Relaxed crystal structures

NaCu3Ti2O6 (C2/m), relaxed in r2SCAN+U:
{"group": "C2/m", "cell": {"a": 5.343, "b": 9.277, "c": 6.046, "beta": 107.31}, "sites": [["Na", "2a", 0, 0, 0], ["Cu", "2d", 0, 0.5, 0.5], ["Cu", "4h", 0, 0.1892, 0.5], ["Ti", "4g", 0, 0.3337, 0], ["O", "4i", 0.4464, 0, 0.1841], ["O", "8j", 0.1299, 0.1916, 0.8178]]}

Li5Cu3Ti4O12 (C2/m), relaxed in r2SCAN+U:
{"group": "C2/m", "cell": {"a": 5.135, "b": 8.856, "c": 10.527, "beta": 89.66}, "sites": [["Li", "2a", 0, 0, 0], ["Li", "4g", 0, 0.3429, 0], ["Li", "4i", 0.6704, 0, 0.2417], ["Ti", "8j", 0.6681, 0.3326, 0.2248], ["Cu", "2c", 0, 0, 0.5], ["Cu", "4h", 0, 0.3303, 0.5], ["O", "4i", 0.0241, 0, 0.325], ["O", "8j", 0.9904, 0.3237, 0.3247], ["O", "4i", 0.3062, 0, 0.1204], ["O", "8j", 0.3504, 0.3191, 0.1237]]}

Li2Cu6Ti3GeO12 (P-1), relaxed in r2SCAN+U:
{"group": "P-1", "cell": {"a": 10.308, "b": 10.297, "c": 5.994, "alpha": 81.81, "beta": 106.77, "gamma": 119.95}, "sites": [["Li", "2i", 0.2467, 0.2472, -0.0032], ["Li", "2i", 0.2479, 0.7515, -0.0005], ["Ge", "2i", 0.0817, 0.9183, -0.0007], ["Ti", "2i", 0.5838, 0.9164, 0.001], ["Ti", "2i", 0.084, 0.4158, 0.0022], ["Ti", "2i", 0.5833, 0.4171, 0.0015], ["Cu", "2i", -0.0047, 0.2385, 0.5008], ["Cu", "2i", 0.4979, 0.2497, 0.4993], ["Cu", "2i", 0.336, 0.4203, 0.4998], ["Cu", "2i", 0.8372, 0.4234, 0.4996], ["Cu", "2i", 0.3295, 0.9211, 0.4963], ["Cu", "2i", 0.8435, 0.9276, 0.5011], ["O", "2i", 0.4591, 0.2503, 0.1801], ["O", "2i", 0.9585, 0.2423, 0.1784], ["O", "2i", 0.4617, 0.7513, 0.1811], ["O", "2i", 0.9634, 0.7573, 0.1769], ["O", "2i", 0.0998, 0.0709, 0.1734], ["O", "2i", 0.5982, 0.0698, 0.1828], ["O", "2i", 0.1004, 0.5692, 0.1804], ["O", "2i", 0.6025, 0.5729, 0.1797], ["O", "2i", 0.2805, 0.428, 0.1795], ["O", "2i", 0.7814, 0.4303, 0.1795], ["O", "2i", 0.2711, 0.9271, 0.1739], ["O", "2i", 0.7868, 0.9326, 0.1774]]}

Li5Cu3Ti3GeO12 (P-1), relaxed in r2SCAN+U:
{"group": "P-1", "cell": {"a": 5.111, "b": 10.174, "c": 10.52, "alpha": 90.26, "beta": 89.63, "gamma": 120.02}, "sites": [["Li", "1a", 0, 0, 0], ["Li", "1c", 0, 0.5, 0], ["Li", "2i", 0.3481, 0.3398, 0.004], ["Li", "2i", 0.3603, 0.8452, 0.0013], ["Li", "2i", 0.6719, 0.0013, 0.2406], ["Li", "2i", 0.6688, 0.4956, 0.2438], ["Ge", "2i", 0.3337, 0.1646, 0.2271], ["Ti", "2i", 0.3376, 0.6675, 0.2263], ["Ti", "2i", -0.0003, 0.3309, 0.2227], ["Ti", "2i", 0.0018, 0.8315, 0.2242], ["Cu", "1b", 0, 0, 0.5], ["Cu", "1g", 0, 0.5, 0.5], ["Cu", "2i", 0.3265, 0.3238, 0.4989], ["Cu", "2i", 0.3418, 0.8322, 0.5015], ["O", "2i", 0.0295, 0.0047, 0.3236], ["O", "2i", 0.028, 0.4979, 0.3256], ["O", "2i", 0.3147, 0.3179, 0.3232], ["O", "2i", 0.3141, 0.8222, 0.326], ["O", "2i", 0.6523, 0.1727, 0.3225], ["O", "2i", 0.6702, 0.6763, 0.3253], ["O", "2i", 0.3114, 0.0038, 0.123], ["O", "2i", 0.2999, 0.4974, 0.1192], ["O", "2i", 0.6596, 0.3142, 0.1256], ["O", "2i", 0.6692, 0.8181, 0.1238], ["O", "2i", 0.0389, 0.1773, 0.1261], ["O", "2i", 0.0362, 0.6828, 0.1227]]}

Li15Cu9Ti8Ge4O36 (P-1), relaxed in r2SCAN+U:
{"group": "P-1", "cell": {"a": 5.098, "b": 15.236, "c": 10.52, "alpha": 90.22, "beta": 89.63, "gamma": 120.11}, "sites": [["Li", "1a", 0, 0, 0], ["Li", "2i", -0.0134, 0.3324, 0.0083], ["Li", "2i", 0.3344, 0.2305, -0.0015], ["Li", "2i", 0.356, 0.5599, 0.005], ["Li", "2i", 0.334, 0.893, -0.003], ["Li", "2i", 0.6758, 0.0025, 0.2428], ["Li", "2i", 0.6675, 0.3334, 0.2389], ["Li", "2i", 0.6693, 0.6634, 0.2433], ["Ge", "2i", 0.0052, 0.2243, 0.2267], ["Ge", "2i", 0.3331, 0.4423, 0.2273], ["Ti", "2i", -0.0006, 0.5535, 0.2232], ["Ti", "2i", 0.001, 0.888, 0.2257], ["Ti", "2i", 0.3375, 0.1128, 0.2233], ["Ti", "2i", 0.3359, 0.7777, 0.2249], ["Cu", "1b", 0, 0, 0.5], ["Cu", "2i", 0.0013, 0.3343, 0.4982], ["Cu", "2i", 0.3223, 0.2223, 0.4992], ["Cu", "2i", 0.3395, 0.5511, 0.5002], ["Cu", "2i", 0.3203, 0.8823, 0.5007], ["O", "2i", 0.0316, 0.0015, 0.3257], ["O", "2i", 0.0226, 0.3332, 0.3214], ["O", "2i", 0.0292, 0.665, 0.3266], ["O", "2i", 0.3061, 0.2182, 0.3231], ["O", "2i", 0.3118, 0.5433, 0.3243], ["O", "2i", 0.3188, 0.8832, 0.3248], ["O", "2i", 0.681, 0.123, 0.3235], ["O", "2i", 0.6522, 0.4482, 0.3235], ["O", "2i", 0.6684, 0.7831, 0.3252], ["O", "2i", 0.3054, 0.0015, 0.1194], ["O", "2i", 0.3047, 0.3332, 0.1253], ["O", "2i", 0.303, 0.6648, 0.1194], ["O", "2i", 0.6827, 0.2151, 0.1257], ["O", "2i", 0.6576, 0.5414, 0.1259], ["O", "2i", 0.6711, 0.8792, 0.1236], ["O", "2i", 0.0334, 0.1252, 0.1249], ["O", "2i", 0.0393, 0.4517, 0.1258], ["O", "2i", 0.03, 0.7862, 0.1241]]}

Li5Cu3Ti3GeO12 (P-1), relaxed in r2SCANh:
{"group": "P-1", "cell": {"a": 5.093, "b": 10.14, "c": 10.467, "alpha": 90.28, "beta": 89.63, "gamma": 120.01}, "sites": [["Li", "1a", 0, 0, 0], ["Li", "1c", 0, 0.5, 0], ["Li", "2i", 0.3499, 0.3394, 0.0043], ["Li", "2i", 0.3581, 0.845, 0.0011], ["Li", "2i", 0.672, 0.0015, 0.2404], ["Li", "2i", 0.6684, 0.4957, 0.2432], ["Ge", "2i", 0.3335, 0.1645, 0.2276], ["Ti", "2i", 0.3375, 0.6679, 0.2272], ["Ti", "2i", 0.0003, 0.3315, 0.2227], ["Ti", "2i", 0.001, 0.8312, 0.2245], ["Cu", "1b", 0, 0, 0.5], ["Cu", "1g", 0, 0.5, 0.5], ["Cu", "2i", 0.3266, 0.3249, 0.4988], ["Cu", "2i", 0.3403, 0.8319, 0.5017], ["O", "2i", 0.0301, 0.0047, 0.3243], ["O", "2i", 0.0286, 0.4979, 0.3263], ["O", "2i", 0.314, 0.3178, 0.3237], ["O", "2i", 0.3132, 0.8219, 0.3269], ["O", "2i", 0.6525, 0.1732, 0.323], ["O", "2i", 0.67, 0.6767, 0.3262], ["O", "2i", 0.3107, 0.0036, 0.1235], ["O", "2i", 0.2997, 0.4975, 0.1197], ["O", "2i", 0.6597, 0.3142, 0.1259], ["O", "2i", 0.6686, 0.818, 0.1244], ["O", "2i", 0.0391, 0.1775, 0.1265], ["O", "2i", 0.036, 0.6829, 0.1233]]}
